Relaxed structures from a DFT study of CH3N(C)CH2 adsorbed on Rh(111)

They can include metastable forms and reference structures, such as a clean host or a free molecule. Learned potentials proposed many of the starting structures, and made any amorphous part.

A slab (C3H5NRh64), relaxed in rev-vdW-DF2 with the first 32 atoms held:
73
Lattice="10.7803 0 0 -5.3901 9.336 0 0 0 25" pbc="T T F"
Rh 0 1.556 6
Rh 2.695 1.556 6
Rh 5.39 1.556 6
Rh 8.085 1.556 6
Rh -1.347 3.89 6
Rh 1.347 3.89 6
Rh 4.043 3.89 6
Rh 6.738 3.89 6
Rh -2.695 6.224 6
Rh 0 6.224 6
Rh 2.695 6.224 6
Rh 5.39 6.224 6
Rh -4.043 8.558 6
Rh -1.348 8.558 6
Rh 1.348 8.558 6
Rh 4.043 8.558 6
Rh 1.347 0.778 8.2
Rh 4.043 0.778 8.2
Rh 6.738 0.778 8.2
Rh 9.433 0.778 8.2
Rh 0 3.112 8.2
Rh 2.695 3.112 8.2
Rh 5.39 3.112 8.2
Rh 8.085 3.112 8.2
Rh -1.347 5.446 8.2
Rh 1.347 5.446 8.2
Rh 4.043 5.446 8.2
Rh 6.738 5.446 8.2
Rh -2.695 7.78 8.2
Rh 0 7.78 8.2
Rh 2.695 7.78 8.2
Rh 5.39 7.78 8.2
Rh 5.395 0.005 10.349
Rh 8.084 0.015 10.348
Rh -0.004 0.01 10.361
Rh -1.355 2.347 10.365
Rh 1.347 2.345 10.362
Rh 4.046 2.325 10.378
Rh 6.728 2.328 10.377
Rh -0.006 4.688 10.381
Rh 2.687 4.67 10.372
Rh 5.382 4.667 10.367
Rh 8.076 4.67 10.364
Rh -1.345 6.998 10.373
Rh 1.328 7.001 10.374
Rh 4.031 7.008 10.364
Rh 6.734 7.005 10.363
Rh -2.686 9.329 10.384
Rh -0.01 1.573 12.529
Rh 2.638 1.592 12.528
Rh 8.117 1.588 12.53
Rh -1.357 3.913 12.53
Rh 1.332 3.918 12.54
Rh 4.038 3.887 12.543
Rh 6.716 3.881 12.538
Rh -2.742 6.206 12.526
Rh 2.705 6.215 12.538
Rh 5.375 6.225 12.529
Rh -4.087 8.567 12.532
Rh 4.049 8.571 12.538
Rh -1.44 8.541 12.55
Rh 1.44 8.527 12.556
Rh 5.374 1.58 12.679
Rh -0.022 6.248 12.719
C 0.074 9.242 13.727
N -0.638 8.435 14.608
C -0.206 7.018 14.663
H 0.78 6.941 15.146
H -0.972 6.452 15.213
H 3.709 0.689 15.491
C -1.397 8.993 15.735
H -2.3 8.388 15.89
H -0.773 8.975 16.642

A slab (C3H5NRh64), relaxed in rev-vdW-DF2 with the first 32 atoms held:
73
Lattice="10.7803 0 0 -5.3901 9.336 0 0 0 25" pbc="T T F"
Rh 0 1.556 6
Rh 2.695 1.556 6
Rh 5.39 1.556 6
Rh 8.085 1.556 6
Rh -1.347 3.89 6
Rh 1.347 3.89 6
Rh 4.043 3.89 6
Rh 6.738 3.89 6
Rh -2.695 6.224 6
Rh 0 6.224 6
Rh 2.695 6.224 6
Rh 5.39 6.224 6
Rh -4.043 8.558 6
Rh -1.348 8.558 6
Rh 1.348 8.558 6
Rh 4.043 8.558 6
Rh 1.347 0.778 8.2
Rh 4.043 0.778 8.2
Rh 6.738 0.778 8.2
Rh 9.433 0.778 8.2
Rh 0 3.112 8.2
Rh 2.695 3.112 8.2
Rh 5.39 3.112 8.2
Rh 8.085 3.112 8.2
Rh -1.347 5.446 8.2
Rh 1.347 5.446 8.2
Rh 4.043 5.446 8.2
Rh 6.738 5.446 8.2
Rh -2.695 7.78 8.2
Rh 0 7.78 8.2
Rh 2.695 7.78 8.2
Rh 5.39 7.78 8.2
Rh 2.684 0.002 10.361
Rh 5.391 0.002 10.36
Rh 1.337 2.336 10.366
Rh 4.037 2.34 10.362
Rh 6.736 2.335 10.369
Rh 9.428 2.333 10.363
Rh -0.003 4.673 10.364
Rh 2.699 4.671 10.362
Rh 5.379 4.674 10.359
Rh 8.078 4.673 10.363
Rh -1.353 7.006 10.368
Rh 1.356 7.01 10.367
Rh 4.037 7.011 10.375
Rh 6.721 7.009 10.365
Rh 2.698 9.332 10.383
Rh 5.379 9.33 10.383
Rh 0.002 1.583 12.53
Rh 2.687 1.559 12.528
Rh 5.378 1.562 12.53
Rh 8.066 1.587 12.533
Rh -1.354 3.9 12.529
Rh 1.34 3.901 12.537
Rh 4.036 3.854 12.527
Rh 6.729 3.899 12.537
Rh -2.698 6.23 12.534
Rh -0.009 6.226 12.534
Rh -4.013 8.578 12.526
Rh -1.358 8.563 12.53
Rh 1.295 8.584 12.527
Rh 2.642 6.2 12.598
Rh 5.436 6.192 12.607
Rh 4.032 8.642 12.712
C 4.035 6.944 13.803
C 3.977 8.845 14.829
N 4.028 7.407 15.06
H 10.253 0.037 15.211
H 3.033 9.294 15.176
H 3.824 5.623 16.102
C 3.688 6.699 16.276
H 2.638 6.889 16.558
H 4.346 7.025 17.095

A slab (C3H5NRh64), relaxed in rev-vdW-DF2 with the first 32 atoms held:
73
Lattice="10.7803 0 0 -5.3901 9.336 0 0 0 25" pbc="T T F"
Rh 0 1.556 6
Rh 2.695 1.556 6
Rh 5.39 1.556 6
Rh 8.085 1.556 6
Rh -1.347 3.89 6
Rh 1.347 3.89 6
Rh 4.043 3.89 6
Rh 6.738 3.89 6
Rh -2.695 6.224 6
Rh 0 6.224 6
Rh 2.695 6.224 6
Rh 5.39 6.224 6
Rh -4.043 8.558 6
Rh -1.348 8.558 6
Rh 1.348 8.558 6
Rh 4.043 8.558 6
Rh 1.347 0.778 8.2
Rh 4.043 0.778 8.2
Rh 6.738 0.778 8.2
Rh 9.433 0.778 8.2
Rh 0 3.112 8.2
Rh 2.695 3.112 8.2
Rh 5.39 3.112 8.2
Rh 8.085 3.112 8.2
Rh -1.347 5.446 8.2
Rh 1.347 5.446 8.2
Rh 4.043 5.446 8.2
Rh 6.738 5.446 8.2
Rh -2.695 7.78 8.2
Rh 0 7.78 8.2
Rh 2.695 7.78 8.2
Rh 5.39 7.78 8.2
Rh -1.347 7.015 10.345
Rh 5.375 0.01 10.366
Rh 8.081 0.008 10.361
Rh 1.339 2.326 10.365
Rh 4.033 2.333 10.369
Rh 9.426 2.33 10.372
Rh 6.729 2.351 10.383
Rh -0.009 4.671 10.364
Rh 2.691 4.669 10.362
Rh 5.39 4.669 10.375
Rh 8.076 4.669 10.364
Rh -4.035 7.005 10.36
Rh 1.341 7.012 10.358
Rh 4.046 7.001 10.377
Rh -2.716 9.325 10.386
Rh 5.396 9.324 10.382
Rh -0.01 1.545 12.54
Rh 2.672 1.541 12.534
Rh 5.375 1.575 12.536
Rh 8.057 1.579 12.54
Rh -1.309 3.856 12.535
Rh 1.339 3.889 12.526
Rh 3.988 3.869 12.536
Rh -0.008 6.23 12.528
Rh 2.647 6.228 12.527
Rh -1.356 8.555 12.525
Rh 1.322 8.573 12.527
Rh 3.986 8.587 12.523
Rh -2.62 6.21 12.573
Rh 5.277 6.277 12.573
Rh 6.727 3.876 12.704
Rh -4.071 8.541 12.716
C 6.795 5.541 13.768
N 6.065 6.368 14.611
C -4.265 7.781 14.666
H -3.275 7.841 15.145
H 5.759 8.355 15.219
H 4.98 4.805 15.49
C 5.279 5.832 15.732
H 4.386 6.457 15.868
H 5.892 5.846 16.647

A slab (C3H5NRh64), relaxed in rev-vdW-DF2 with the first 32 atoms held:
73
Lattice="10.7803 0 0 -5.3901 9.336 0 0 0 25" pbc="T T F"
Rh 0 1.556 6
Rh 2.695 1.556 6
Rh 5.39 1.556 6
Rh 8.085 1.556 6
Rh -1.347 3.89 6
Rh 1.347 3.89 6
Rh 4.043 3.89 6
Rh 6.738 3.89 6
Rh -2.695 6.224 6
Rh 0 6.224 6
Rh 2.695 6.224 6
Rh 5.39 6.224 6
Rh -4.043 8.558 6
Rh -1.348 8.558 6
Rh 1.348 8.558 6
Rh 4.043 8.558 6
Rh 1.347 0.778 8.2
Rh 4.043 0.778 8.2
Rh 6.738 0.778 8.2
Rh 9.433 0.778 8.2
Rh 0 3.112 8.2
Rh 2.695 3.112 8.2
Rh 5.39 3.112 8.2
Rh 8.085 3.112 8.2
Rh -1.347 5.446 8.2
Rh 1.347 5.446 8.2
Rh 4.043 5.446 8.2
Rh 6.738 5.446 8.2
Rh -2.695 7.78 8.2
Rh 0 7.78 8.2
Rh 2.695 7.78 8.2
Rh 5.39 7.78 8.2
Rh 2.685 0.006 10.364
Rh 5.383 0.004 10.36
Rh 8.085 0.011 10.366
Rh -1.345 2.346 10.384
Rh 1.337 2.341 10.37
Rh 4.033 2.34 10.364
Rh 6.74 2.341 10.362
Rh -0.009 4.66 10.386
Rh 2.691 4.674 10.355
Rh 5.387 4.673 10.367
Rh 8.082 4.67 10.378
Rh -1.353 6.998 10.362
Rh 1.338 6.998 10.365
Rh 4.037 7.006 10.364
Rh 6.731 7.002 10.367
Rh 5.383 9.335 10.354
Rh 2.729 1.538 12.539
Rh 8.04 1.545 12.53
Rh 5.385 1.562 12.526
Rh 4.017 3.899 12.53
Rh 6.704 3.897 12.531
Rh 2.676 6.225 12.526
Rh 5.37 6.236 12.534
Rh -2.718 6.252 12.532
Rh -0.012 6.272 12.529
Rh -4.061 8.574 12.531
Rh -1.354 8.562 12.526
Rh 1.342 8.562 12.529
Rh 4.033 8.574 12.526
Rh 0.017 1.525 12.612
Rh 1.375 3.895 12.619
Rh -1.427 3.945 12.758
C 0.02 3.071 13.854
C -1.619 4.035 14.869
N -0.376 3.313 15.11
H 8.279 3.482 15.226
H -1.592 5.072 15.23
H 0.992 2.153 16.154
C 0.006 2.609 16.316
H -0.724 1.815 16.553
H 0.06 3.313 17.159
